Relaxed structures from a DFT study of an adlayer of NH on Ru(10-11)

They can include metastable forms and reference structures, such as a clean host or a free molecule. Learned potentials proposed many of the starting structures, and made any amorphous part.

A slab (H9N9Ru56), relaxed in rev-vdW-DF2 with the first 28 atoms held:
74
Lattice="9.7555 0 0 -4.8777 9.4871 0 0 0 22.5" pbc="T T F"
Ru 3.493 0 6
Ru 8.371 1.355 6
Ru 3.493 2.711 6
Ru -1.385 4.066 6
Ru 3.493 5.421 6
Ru -1.385 6.777 6
Ru 3.493 8.132 6
Ru 0.866 0 6.343
Ru 5.743 1.355 6.343
Ru 0.866 2.711 6.343
Ru 5.744 4.066 6.343
Ru 0.866 5.421 6.343
Ru 5.744 6.777 6.343
Ru 0.866 8.132 6.343
Ru 7.241 0 8.058
Ru 2.363 1.355 8.058
Ru 7.241 2.711 8.058
Ru 2.363 4.066 8.058
Ru -2.515 5.421 8.058
Ru 2.363 6.777 8.058
Ru -2.515 8.132 8.058
Ru 4.614 0 8.401
Ru -0.264 1.355 8.401
Ru 4.614 2.711 8.401
Ru -0.264 4.066 8.401
Ru 4.614 5.421 8.401
Ru -0.264 6.777 8.401
Ru 4.614 8.132 8.401
Ru 1.219 0.001 10.104
Ru 1.205 2.7 10.144
Ru 6.091 4.071 10.135
Ru 1.206 5.433 10.107
Ru 6.097 6.784 10.141
Ru 1.219 8.128 10.133
Ru 6.097 1.359 10.15
Ru 3.475 1.332 10.445
Ru -1.396 2.724 10.422
Ru 3.488 6.767 10.41
Ru -1.414 8.158 10.43
Ru 3.485 4.088 10.477
Ru -1.395 5.417 10.45
Ru 3.465 9.47 10.456
Ru 0.041 6.791 12.125
Ru 0.065 1.314 12.193
Ru 4.901 2.702 12.212
Ru 0.106 4.093 12.223
Ru 4.985 5.457 12.241
Ru 4.961 8.146 12.188
Ru 0.103 9.454 12.296
Ru 2.363 2.814 12.476
Ru 2.334 5.434 12.459
Ru -2.473 6.698 12.466
Ru 2.381 8.155 12.467
Ru -2.478 9.473 12.503
Ru 7.175 4.022 12.625
Ru 7.207 1.39 12.663
N 3.603 1.462 13.385
N -0.981 2.686 13.376
N 3.692 6.792 13.366
N -1.161 7.995 13.391
N -4.19 9.474 13.591
N 6.15 2.73 13.738
N 1.48 4.13 13.728
N 6.369 5.506 13.745
N 1.543 9.38 13.767
H 3.763 1.461 14.402
H -0.804 2.69 14.389
H 3.837 6.802 14.385
H -1.015 8.002 14.41
H -4.354 9.466 14.607
H 1.294 4.135 14.738
H 5.998 2.761 14.754
H 6.18 5.511 14.755
H 1.332 9.357 14.773

A slab (H9N9Ru56), relaxed in rev-vdW-DF2 with the first 28 atoms held:
74
Lattice="9.7555 0 0 -4.8777 9.4871 0 0 0 22.5" pbc="T T F"
Ru 3.493 0 6
Ru 8.371 1.355 6
Ru 3.493 2.711 6
Ru -1.385 4.066 6
Ru 3.493 5.421 6
Ru -1.385 6.777 6
Ru 3.493 8.132 6
Ru 0.866 0 6.343
Ru 5.743 1.355 6.343
Ru 0.866 2.711 6.343
Ru 5.744 4.066 6.343
Ru 0.866 5.421 6.343
Ru 5.744 6.777 6.343
Ru 0.866 8.132 6.343
Ru 7.241 0 8.058
Ru 2.363 1.355 8.058
Ru 7.241 2.711 8.058
Ru 2.363 4.066 8.058
Ru -2.515 5.421 8.058
Ru 2.363 6.777 8.058
Ru -2.515 8.132 8.058
Ru 4.614 0 8.401
Ru -0.264 1.355 8.401
Ru 4.614 2.711 8.401
Ru -0.264 4.066 8.401
Ru 4.614 5.421 8.401
Ru -0.264 6.777 8.401
Ru 4.614 8.132 8.401
Ru 6.106 1.369 10.114
Ru 6.103 4.058 10.115
Ru 1.211 5.433 10.122
Ru 6.08 6.774 10.118
Ru 1.203 8.138 10.119
Ru -3.663 9.479 10.122
Ru 1.229 2.711 10.165
Ru -1.413 5.435 10.448
Ru 3.475 6.794 10.425
Ru -1.403 8.116 10.427
Ru 3.482 1.346 10.455
Ru -1.394 2.713 10.471
Ru 3.477 4.077 10.454
Ru 3.466 9.475 10.456
Ru 4.984 5.434 12.184
Ru 0.084 6.825 12.207
Ru 4.955 8.086 12.206
Ru 0.104 9.479 12.184
Ru 0.106 1.325 12.305
Ru 5.003 2.713 12.253
Ru 0.106 4.105 12.31
Ru 2.359 0.016 12.465
Ru 7.302 1.321 12.505
Ru 7.3 4.104 12.505
Ru 2.358 5.41 12.468
Ru -2.445 6.85 12.481
Ru 2.426 8.058 12.482
Ru 2.321 2.713 12.579
N -1.217 2.711 13.425
N -1.18 5.505 13.397
N 3.742 6.657 13.385
N -1.138 8.254 13.383
N 3.692 9.401 13.398
N 5.581 1.284 13.582
N 5.579 4.144 13.583
N 1.562 1.281 13.756
N 1.563 4.144 13.758
H -1.097 2.71 14.447
H -1.052 5.52 14.418
H 3.869 6.69 14.403
H -1.009 8.221 14.401
H 3.825 9.385 14.417
H 5.418 1.276 14.597
H 5.414 4.153 14.598
H 1.387 1.299 14.769
H 1.389 4.127 14.771

A slab (H10N10Ru56), relaxed in rev-vdW-DF2 with the first 28 atoms held:
76
Lattice="9.7555 0 0 -4.8777 9.4871 0 0 0 22.5" pbc="T T F"
Ru 3.493 0 6
Ru 8.371 1.355 6
Ru 3.493 2.711 6
Ru -1.385 4.066 6
Ru 3.493 5.421 6
Ru -1.385 6.777 6
Ru 3.493 8.132 6
Ru 0.866 0 6.343
Ru 5.743 1.355 6.343
Ru 0.866 2.711 6.343
Ru 5.744 4.066 6.343
Ru 0.866 5.421 6.343
Ru 5.744 6.777 6.343
Ru 0.866 8.132 6.343
Ru 7.241 0 8.058
Ru 2.363 1.355 8.058
Ru 7.241 2.711 8.058
Ru 2.363 4.066 8.058
Ru -2.515 5.421 8.058
Ru 2.363 6.777 8.058
Ru -2.515 8.132 8.058
Ru 4.614 0 8.401
Ru -0.264 1.355 8.401
Ru 4.614 2.711 8.401
Ru -0.264 4.066 8.401
Ru 4.614 5.421 8.401
Ru -0.264 6.777 8.401
Ru 4.614 8.132 8.401
Ru 6.095 1.368 10.107
Ru 6.098 4.07 10.13
Ru 6.094 6.772 10.108
Ru 1.211 8.146 10.121
Ru -3.665 9.478 10.117
Ru 1.225 2.712 10.161
Ru 1.221 5.424 10.163
Ru 8.356 0.024 10.422
Ru 3.478 1.354 10.448
Ru 3.473 4.066 10.444
Ru 3.478 6.78 10.448
Ru -1.4 8.116 10.42
Ru 8.348 2.708 10.469
Ru -1.409 5.429 10.464
Ru 4.958 0.022 12.157
Ru 4.987 2.682 12.245
Ru 4.988 5.46 12.247
Ru 4.954 8.112 12.153
Ru 0.094 1.329 12.297
Ru 0.08 4.073 12.314
Ru 0.1 6.812 12.296
Ru 2.388 0.064 12.435
Ru 2.383 8.076 12.44
Ru 7.305 1.302 12.504
Ru 7.301 4.069 12.511
Ru -2.447 6.834 12.503
Ru 2.33 2.698 12.564
Ru 2.332 5.439 12.569
N -1.215 2.673 13.438
N -1.213 5.46 13.436
N -1.184 8.293 13.386
N 3.693 9.331 13.388
N 5.582 1.27 13.58
N 5.546 4.07 13.57
N 5.587 6.873 13.581
N 1.548 1.274 13.746
N 1.549 6.864 13.749
N 1.568 4.068 13.756
H -1.051 8.301 14.407
H 3.828 9.324 14.409
H -1.09 2.675 14.46
H -1.089 5.456 14.458
H 5.402 1.259 14.592
H 5.38 4.07 14.583
H 5.405 6.883 14.594
H 1.39 1.298 14.762
H 1.402 4.067 14.771
H 1.385 6.846 14.763

A slab (H10N10Ru56), relaxed in rev-vdW-DF2 with the first 28 atoms held:
76
Lattice="9.7555 0 0 -4.8777 9.4871 0 0 0 22.5" pbc="T T F"
Ru 3.493 0 6
Ru 8.371 1.355 6
Ru 3.493 2.711 6
Ru -1.385 4.066 6
Ru 3.493 5.421 6
Ru -1.385 6.777 6
Ru 3.493 8.132 6
Ru 0.866 0 6.343
Ru 5.743 1.355 6.343
Ru 0.866 2.711 6.343
Ru 5.744 4.066 6.343
Ru 0.866 5.421 6.343
Ru 5.744 6.777 6.343
Ru 0.866 8.132 6.343
Ru 7.241 0 8.058
Ru 2.363 1.355 8.058
Ru 7.241 2.711 8.058
Ru 2.363 4.066 8.058
Ru -2.515 5.421 8.058
Ru 2.363 6.777 8.058
Ru -2.515 8.132 8.058
Ru 4.614 0 8.401
Ru -0.264 1.355 8.401
Ru 4.614 2.711 8.401
Ru -0.264 4.066 8.401
Ru 4.614 5.421 8.401
Ru -0.264 6.777 8.401
Ru 4.614 8.132 8.401
Ru 6.08 1.358 10.138
Ru 6.085 4.074 10.092
Ru 1.221 5.434 10.127
Ru 6.1 6.768 10.125
Ru 1.207 8.135 10.092
Ru 1.218 0.002 10.151
Ru 1.217 2.712 10.153
Ru 3.475 1.353 10.429
Ru 3.48 4.074 10.445
Ru -1.397 5.402 10.434
Ru 3.481 6.798 10.434
Ru -1.399 8.125 10.444
Ru 8.348 0.001 10.454
Ru 8.346 2.713 10.453
Ru 4.971 2.739 12.21
Ru 4.959 5.391 12.178
Ru 0.083 6.81 12.18
Ru 0.096 9.467 12.211
Ru 0.053 1.359 12.265
Ru 0.101 4.089 12.294
Ru 4.977 8.114 12.298
Ru 2.388 5.348 12.442
Ru -2.487 6.858 12.437
Ru 7.294 1.356 12.459
Ru 7.276 4.099 12.499
Ru 2.395 8.1 12.5
Ru 2.342 0.042 12.668
Ru 2.34 2.67 12.668
N 3.957 1.359 13.404
N -1.252 2.732 13.406
N -1.204 5.57 13.38
N 3.677 6.632 13.383
N 3.625 9.464 13.407
N 5.572 4.09 13.6
N 0.691 8.113 13.599
N 1.339 1.356 13.777
N 1.532 4.167 13.763
N -3.345 8.035 13.764
H 8.64 0.006 14.426
H 4.112 1.359 14.42
H -1.114 2.7 14.425
H -1.077 5.572 14.402
H 3.804 6.627 14.404
H 5.41 4.109 14.616
H 0.53 8.089 14.616
H 1.192 1.354 14.796
H 1.334 4.206 14.772
H -3.539 7.999 14.773

A slab (H10N10Ru56), relaxed in rev-vdW-DF2 with the first 28 atoms held:
76
Lattice="9.7555 0 0 -4.8777 9.4871 0 0 0 22.5" pbc="T T F"
Ru 3.493 0 6
Ru 8.371 1.355 6
Ru 3.493 2.711 6
Ru -1.385 4.066 6
Ru 3.493 5.421 6
Ru -1.385 6.777 6
Ru 3.493 8.132 6
Ru 0.866 0 6.343
Ru 5.743 1.355 6.343
Ru 0.866 2.711 6.343
Ru 5.744 4.066 6.343
Ru 0.866 5.421 6.343
Ru 5.744 6.777 6.343
Ru 0.866 8.132 6.343
Ru 7.241 0 8.058
Ru 2.363 1.355 8.058
Ru 7.241 2.711 8.058
Ru 2.363 4.066 8.058
Ru -2.515 5.421 8.058
Ru 2.363 6.777 8.058
Ru -2.515 8.132 8.058
Ru 4.614 0 8.401
Ru -0.264 1.355 8.401
Ru 4.614 2.711 8.401
Ru -0.264 4.066 8.401
Ru 4.614 5.421 8.401
Ru -0.264 6.777 8.401
Ru 4.614 8.132 8.401
Ru 6.103 1.356 10.11
Ru 1.213 2.723 10.124
Ru 6.095 4.058 10.121
Ru 1.225 5.428 10.11
Ru 1.212 8.136 10.128
Ru 1.222 0.003 10.167
Ru 6.101 6.78 10.165
Ru 8.356 2.694 10.424
Ru 3.478 4.088 10.423
Ru -1.402 8.132 10.438
Ru 8.341 0.009 10.456
Ru 3.476 1.354 10.46
Ru -1.4 5.426 10.46
Ru 3.463 6.771 10.459
Ru 5.003 0.037 12.226
Ru 4.959 2.697 12.159
Ru 0.083 4.085 12.162
Ru 0.126 6.743 12.226
Ru 4.908 8.136 12.196
Ru 0.136 1.355 12.297
Ru 5.01 5.43 12.298
Ru 7.331 1.415 12.509
Ru 2.384 2.648 12.459
Ru 7.265 4.137 12.454
Ru 2.451 5.363 12.51
Ru 2.418 8.134 12.514
Ru -2.52 6.782 12.613
Ru -2.523 9.485 12.614
N 8.565 0.027 13.426
N -1.182 2.876 13.392
N 3.702 3.906 13.392
N 3.685 6.752 13.427
N 5.601 1.443 13.571
N 0.723 5.34 13.572
N 0.651 8.135 13.561
N 1.547 1.416 13.768
N 6.423 5.367 13.767
N -2.441 8.133 13.987
H 8.696 0.01 14.446
H -1.045 2.872 14.412
H 3.842 3.91 14.412
H 3.814 6.768 14.448
H 5.413 1.43 14.583
H 0.534 5.353 14.584
H 0.402 8.135 14.559
H 1.374 1.419 14.782
H 6.253 5.367 14.782
H -2.911 8.13 14.905

A slab (H10N10Ru56), relaxed in rev-vdW-DF2 with the first 28 atoms held:
76
Lattice="9.7555 0 0 -4.8777 9.4871 0 0 0 22.5" pbc="T T F"
Ru 3.493 0 6
Ru 8.371 1.355 6
Ru 3.493 2.711 6
Ru -1.385 4.066 6
Ru 3.493 5.421 6
Ru -1.385 6.777 6
Ru 3.493 8.132 6
Ru 0.866 0 6.343
Ru 5.743 1.355 6.343
Ru 0.866 2.711 6.343
Ru 5.744 4.066 6.343
Ru 0.866 5.421 6.343
Ru 5.744 6.777 6.343
Ru 0.866 8.132 6.343
Ru 7.241 0 8.058
Ru 2.363 1.355 8.058
Ru 7.241 2.711 8.058
Ru 2.363 4.066 8.058
Ru -2.515 5.421 8.058
Ru 2.363 6.777 8.058
Ru -2.515 8.132 8.058
Ru 4.614 0 8.401
Ru -0.264 1.355 8.401
Ru 4.614 2.711 8.401
Ru -0.264 4.066 8.401
Ru 4.614 5.421 8.401
Ru -0.264 6.777 8.401
Ru 4.614 8.132 8.401
Ru 1.225 -0.001 10.146
Ru 6.092 1.346 10.13
Ru 1.217 2.717 10.125
Ru 6.096 4.068 10.123
Ru 1.214 5.433 10.129
Ru 6.106 6.781 10.148
Ru 1.212 8.138 10.088
Ru 3.484 1.366 10.422
Ru -1.389 2.716 10.442
Ru 3.491 4.064 10.444
Ru -1.394 5.408 10.422
Ru 3.473 6.8 10.429
Ru -1.41 8.132 10.44
Ru 3.474 9.464 10.433
Ru 0.019 1.358 12.18
Ru 4.98 2.704 12.222
Ru 0.103 4.078 12.223
Ru 4.895 5.426 12.184
Ru 0.067 6.815 12.18
Ru 0.067 9.45 12.18
Ru 4.963 8.133 12.275
Ru 7.256 1.439 12.442
Ru 2.378 5.344 12.447
Ru 2.386 8.13 12.492
Ru 2.343 0.048 12.643
Ru 2.313 2.676 12.6
Ru 7.188 4.103 12.601
Ru -2.536 6.732 12.643
N 8.498 0.103 13.368
N 3.891 1.318 13.373
N -0.985 5.464 13.375
N 3.623 6.677 13.373
N 0.681 8.133 13.59
N 1.275 1.392 13.703
N 6.364 2.642 13.727
N 1.489 4.138 13.728
N 6.155 5.39 13.705
N -3.361 8.136 13.767
H 8.654 0.113 14.386
H 4.069 1.317 14.387
H -0.806 5.464 14.388
H 3.781 6.665 14.39
H 0.514 8.127 14.606
H 1.135 1.423 14.721
H 6.162 2.639 14.735
H 1.291 4.144 14.737
H 6.015 5.36 14.723
H -3.598 8.136 14.767

A slab (H11N11Ru56), relaxed in rev-vdW-DF2 with the first 28 atoms held:
78
Lattice="9.7555 0 0 -4.8777 9.4871 0 0 0 22.5" pbc="T T F"
Ru 3.493 0 6
Ru 8.371 1.355 6
Ru 3.493 2.711 6
Ru -1.385 4.066 6
Ru 3.493 5.421 6
Ru -1.385 6.777 6
Ru 3.493 8.132 6
Ru 0.866 0 6.343
Ru 5.743 1.355 6.343
Ru 0.866 2.711 6.343
Ru 5.744 4.066 6.343
Ru 0.866 5.421 6.343
Ru 5.744 6.777 6.343
Ru 0.866 8.132 6.343
Ru 7.241 0 8.058
Ru 2.363 1.355 8.058
Ru 7.241 2.711 8.058
Ru 2.363 4.066 8.058
Ru -2.515 5.421 8.058
Ru 2.363 6.777 8.058
Ru -2.515 8.132 8.058
Ru 4.614 0 8.401
Ru -0.264 1.355 8.401
Ru 4.614 2.711 8.401
Ru -0.264 4.066 8.401
Ru 4.614 5.421 8.401
Ru -0.264 6.777 8.401
Ru 4.614 8.132 8.401
Ru 1.216 0.003 10.13
Ru 6.105 1.375 10.096
Ru 6.105 4.056 10.096
Ru 1.215 5.422 10.129
Ru 6.087 6.767 10.117
Ru 1.209 8.149 10.119
Ru 1.236 2.714 10.162
Ru 8.35 0.012 10.438
Ru 3.476 1.363 10.438
Ru 3.474 4.059 10.438
Ru -1.403 5.413 10.435
Ru 3.475 6.785 10.418
Ru -1.401 8.124 10.416
Ru 8.352 2.712 10.464
Ru 4.962 0.05 12.146
Ru 4.965 5.378 12.146
Ru 0.042 6.789 12.234
Ru 4.914 8.128 12.233
Ru 0.077 1.36 12.279
Ru 4.996 2.715 12.252
Ru 0.078 4.071 12.279
Ru 7.284 1.32 12.496
Ru 7.286 4.106 12.495
Ru -2.484 6.865 12.53
Ru 2.389 8.051 12.531
Ru 2.341 2.717 12.561
Ru 2.318 5.472 12.627
Ru -2.558 9.444 12.624
N 3.877 6.621 13.331
N -1.003 8.289 13.331
N -1.251 2.712 13.416
N -1.243 5.489 13.414
N 3.636 9.424 13.415
N 5.566 1.294 13.579
N 5.568 4.135 13.579
N 1.529 1.369 13.746
N 1.526 4.06 13.748
N 1.339 6.859 13.745
N -3.538 8.059 13.741
H -0.88 8.208 14.35
H -1.122 2.712 14.437
H -1.077 5.473 14.43
H 4.001 6.703 14.35
H 3.8 9.438 14.432
H 5.386 1.275 14.591
H 5.389 4.155 14.592
H -3.747 8.122 14.748
H 1.342 1.404 14.757
H 1.338 4.023 14.759
H 1.131 6.799 14.752

A slab (H11N11Ru56), relaxed in rev-vdW-DF2 with the first 28 atoms held:
78
Lattice="9.7555 0 0 -4.8777 9.4871 0 0 0 22.5" pbc="T T F"
Ru 3.493 0 6
Ru 8.371 1.355 6
Ru 3.493 2.711 6
Ru -1.385 4.066 6
Ru 3.493 5.421 6
Ru -1.385 6.777 6
Ru 3.493 8.132 6
Ru 0.866 0 6.343
Ru 5.743 1.355 6.343
Ru 0.866 2.711 6.343
Ru 5.744 4.066 6.343
Ru 0.866 5.421 6.343
Ru 5.744 6.777 6.343
Ru 0.866 8.132 6.343
Ru 7.241 0 8.058
Ru 2.363 1.355 8.058
Ru 7.241 2.711 8.058
Ru 2.363 4.066 8.058
Ru -2.515 5.421 8.058
Ru 2.363 6.777 8.058
Ru -2.515 8.132 8.058
Ru 4.614 0 8.401
Ru -0.264 1.355 8.401
Ru 4.614 2.711 8.401
Ru -0.264 4.066 8.401
Ru 4.614 5.421 8.401
Ru -0.264 6.777 8.401
Ru 4.614 8.132 8.401
Ru 1.225 0.003 10.132
Ru 6.098 1.356 10.118
Ru 6.094 4.063 10.108
Ru 1.208 5.433 10.116
Ru 6.103 6.776 10.111
Ru 1.212 8.153 10.103
Ru 1.234 2.709 10.161
Ru 8.35 2.727 10.45
Ru 3.478 4.067 10.445
Ru -1.399 5.407 10.419
Ru 3.479 6.796 10.406
Ru 3.471 9.481 10.44
Ru 3.485 1.357 10.473
Ru -1.397 8.139 10.469
Ru 4.954 5.408 12.138
Ru 0.088 6.801 12.162
Ru 0.091 1.351 12.258
Ru 5.013 2.736 12.273
Ru 0.097 4.098 12.288
Ru 4.973 8.105 12.252
Ru 2.382 5.355 12.426
Ru -2.492 6.844 12.431
Ru 7.343 1.365 12.475
Ru 7.31 4.139 12.501
Ru 2.452 8.062 12.482
Ru 2.323 2.718 12.576
Ru 0.089 9.461 12.565
Ru -2.557 9.462 12.713
N -1.214 2.764 13.41
N -1.187 5.598 13.389
N 3.678 6.606 13.367
N 3.669 9.445 13.406
N 5.743 1.449 13.638
N 5.586 4.192 13.579
N 0.844 7.926 13.629
N 1.547 4.16 13.743
N -3.439 7.971 13.739
N 1.442 1.402 13.757
N -1.18 9.422 14.137
H -1.091 2.729 14.431
H -1.058 5.617 14.41
H 3.815 6.62 14.387
H 3.812 9.454 14.426
H 3.698 0.888 14.547
H 5.408 4.224 14.592
H 0.623 7.875 14.634
H 5.674 1.534 14.661
H 1.249 1.439 14.768
H 1.381 4.157 14.757
H -3.556 7.967 14.761

A slab (H11N11Ru56), relaxed in rev-vdW-DF2 with the first 28 atoms held:
78
Lattice="9.7555 0 0 -4.8777 9.4871 0 0 0 22.5" pbc="T T F"
Ru 3.493 0 6
Ru 8.371 1.355 6
Ru 3.493 2.711 6
Ru -1.385 4.066 6
Ru 3.493 5.421 6
Ru -1.385 6.777 6
Ru 3.493 8.132 6
Ru 0.866 0 6.343
Ru 5.743 1.355 6.343
Ru 0.866 2.711 6.343
Ru 5.744 4.066 6.343
Ru 0.866 5.421 6.343
Ru 5.744 6.777 6.343
Ru 0.866 8.132 6.343
Ru 7.241 0 8.058
Ru 2.363 1.355 8.058
Ru 7.241 2.711 8.058
Ru 2.363 4.066 8.058
Ru -2.515 5.421 8.058
Ru 2.363 6.777 8.058
Ru -2.515 8.132 8.058
Ru 4.614 0 8.401
Ru -0.264 1.355 8.401
Ru 4.614 2.711 8.401
Ru -0.264 4.066 8.401
Ru 4.614 5.421 8.401
Ru -0.264 6.777 8.401
Ru 4.614 8.132 8.401
Ru 6.087 1.343 10.129
Ru 1.21 2.716 10.108
Ru 6.097 4.07 10.122
Ru 1.205 5.433 10.122
Ru 6.102 6.788 10.142
Ru 1.242 8.127 10.067
Ru -3.637 9.485 10.149
Ru 3.472 1.359 10.417
Ru 8.355 2.698 10.421
Ru -1.41 5.433 10.412
Ru 3.479 6.789 10.443
Ru -1.387 8.132 10.436
Ru 3.496 9.476 10.436
Ru 3.491 4.049 10.456
Ru 0.053 1.369 12.199
Ru -0.004 4.097 12.169
Ru 0.097 6.816 12.153
Ru 5.007 8.163 12.238
Ru 0.118 9.414 12.176
Ru 4.906 2.606 12.342
Ru 4.864 5.458 12.267
Ru 7.265 1.454 12.43
Ru 2.432 8.144 12.486
Ru 2.185 2.821 12.579
Ru 7.17 4.119 12.624
Ru 2.361 5.367 12.555
Ru -2.519 6.763 12.615
Ru 2.408 0.127 12.677
N -1.02 5.508 13.333
N 8.503 0.136 13.368
N 3.801 4.006 13.366
N 3.607 6.756 13.43
N 4.078 1.046 13.494
N 0.733 8.099 13.569
N 1.344 1.435 13.734
N 1.229 4.159 13.724
N 6.205 5.454 13.727
N -3.326 8.181 13.74
N 6.407 2.634 13.751
H -0.827 5.482 14.343
H 8.65 0.13 14.387
H 3.883 4.079 14.392
H 3.785 6.765 14.445
H 4.307 1.009 14.499
H 0.545 8.127 14.581
H 1.17 1.45 14.747
H 1.035 4.035 14.727
H 6.07 5.457 14.747
H -3.589 8.152 14.735
H 6.238 2.6 14.767

A slab (H11N11Ru56), relaxed in rev-vdW-DF2 with the first 28 atoms held:
78
Lattice="9.7555 0 0 -4.8777 9.4871 0 0 0 22.5" pbc="T T F"
Ru 3.493 0 6
Ru 8.371 1.355 6
Ru 3.493 2.711 6
Ru -1.385 4.066 6
Ru 3.493 5.421 6
Ru -1.385 6.777 6
Ru 3.493 8.132 6
Ru 0.866 0 6.343
Ru 5.743 1.355 6.343
Ru 0.866 2.711 6.343
Ru 5.744 4.066 6.343
Ru 0.866 5.421 6.343
Ru 5.744 6.777 6.343
Ru 0.866 8.132 6.343
Ru 7.241 0 8.058
Ru 2.363 1.355 8.058
Ru 7.241 2.711 8.058
Ru 2.363 4.066 8.058
Ru -2.515 5.421 8.058
Ru 2.363 6.777 8.058
Ru -2.515 8.132 8.058
Ru 4.614 0 8.401
Ru -0.264 1.355 8.401
Ru 4.614 2.711 8.401
Ru -0.264 4.066 8.401
Ru 4.614 5.421 8.401
Ru -0.264 6.777 8.401
Ru 4.614 8.132 8.401
Ru 1.232 0 10.111
Ru 6.108 1.362 10.114
Ru 6.105 4.077 10.111
Ru 6.106 6.773 10.113
Ru 1.248 2.707 10.162
Ru 1.223 5.421 10.158
Ru 1.246 8.139 10.167
Ru 8.345 0.011 10.438
Ru 3.469 1.347 10.438
Ru 8.336 2.716 10.437
Ru 3.474 4.067 10.443
Ru 3.472 6.776 10.441
Ru -1.419 8.132 10.437
Ru -1.399 5.423 10.464
Ru 4.943 -0.001 12.142
Ru 0.061 1.359 12.139
Ru 5.009 2.716 12.156
Ru 4.99 5.426 12.219
Ru 5.009 8.132 12.156
Ru 0.11 4.027 12.296
Ru 0.111 6.825 12.294
Ru 7.334 4.044 12.514
Ru -2.421 6.803 12.514
Ru 2.373 0.079 12.609
Ru 7.246 1.281 12.608
Ru 2.42 2.741 12.577
Ru 2.33 5.422 12.564
Ru 2.421 8.109 12.582
N -1.138 2.609 13.406
N -1.169 5.421 13.417
N -1.134 8.235 13.407
N 0.558 0.039 13.514
N 5.436 1.326 13.514
N 5.574 4.049 13.54
N 5.574 6.803 13.541
N 1.545 4.032 13.753
N 1.547 6.814 13.753
N 2.765 1.467 14.037
N 2.758 9.382 14.039
H -0.968 2.59 14.422
H -1.034 5.42 14.437
H -0.965 8.252 14.422
H 0.178 0.021 14.476
H 5.063 1.34 14.478
H 5.365 3.995 14.545
H 5.363 6.855 14.546
H 2.027 1.507 14.761
H 1.397 4.036 14.772
H 1.394 6.812 14.771
H 2.02 9.347 14.763

A slab (H12N12Ru56), relaxed in rev-vdW-DF2 with the first 28 atoms held:
80
Lattice="9.7555 0 0 -4.8777 9.4871 0 0 0 22.5" pbc="T T F"
Ru 3.493 0 6
Ru 8.371 1.355 6
Ru 3.493 2.711 6
Ru -1.385 4.066 6
Ru 3.493 5.421 6
Ru -1.385 6.777 6
Ru 3.493 8.132 6
Ru 0.866 0 6.343
Ru 5.743 1.355 6.343
Ru 0.866 2.711 6.343
Ru 5.744 4.066 6.343
Ru 0.866 5.421 6.343
Ru 5.744 6.777 6.343
Ru 0.866 8.132 6.343
Ru 7.241 0 8.058
Ru 2.363 1.355 8.058
Ru 7.241 2.711 8.058
Ru 2.363 4.066 8.058
Ru -2.515 5.421 8.058
Ru 2.363 6.777 8.058
Ru -2.515 8.132 8.058
Ru 4.614 0 8.401
Ru -0.264 1.355 8.401
Ru 4.614 2.711 8.401
Ru -0.264 4.066 8.401
Ru 4.614 5.421 8.401
Ru -0.264 6.777 8.401
Ru 4.614 8.132 8.401
Ru 6.079 1.347 10.122
Ru 1.209 2.711 10.104
Ru 6.09 4.077 10.104
Ru 1.202 5.439 10.123
Ru 6.116 6.788 10.141
Ru 1.282 8.135 10.051
Ru -3.638 9.484 10.143
Ru 3.455 1.331 10.395
Ru 8.351 2.721 10.448
Ru -1.42 5.447 10.398
Ru 3.504 6.782 10.448
Ru -1.356 8.135 10.431
Ru 3.502 9.483 10.446
Ru 3.475 4.054 10.451
Ru 0.153 6.858 12.158
Ru 5.062 8.136 12.198
Ru 0.156 9.409 12.163
Ru 0.023 1.327 12.287
Ru 4.751 2.552 12.319
Ru -0.129 4.228 12.316
Ru 4.905 5.457 12.286
Ru 7.26 1.406 12.532
Ru 2.388 5.377 12.536
Ru 2.491 8.133 12.489
Ru 2.413 0.121 12.634
Ru 2.138 2.84 12.576
Ru 7.018 3.944 12.584
Ru -2.464 6.663 12.639
N 3.776 4.02 13.35
N 8.493 0.056 13.446
N -1.104 2.763 13.35
N 3.619 6.729 13.448
N 4.05 0.973 13.477
N -0.829 5.808 13.476
N 0.803 8.131 13.556
N 1.405 1.404 13.747
N 6.14 2.563 13.739
N 1.262 4.22 13.734
N -3.273 8.137 13.698
N 6.283 5.381 13.751
H -1.026 2.705 14.377
H 3.853 4.075 14.377
H 8.656 0.032 14.464
H 4.271 0.971 14.483
H -0.608 5.806 14.482
H 3.783 6.752 14.466
H 0.59 8.127 14.564
H 1.109 4.133 14.75
H -3.552 8.137 14.69
H 1.249 1.379 14.765
H 5.987 2.643 14.755
H 6.121 5.403 14.768
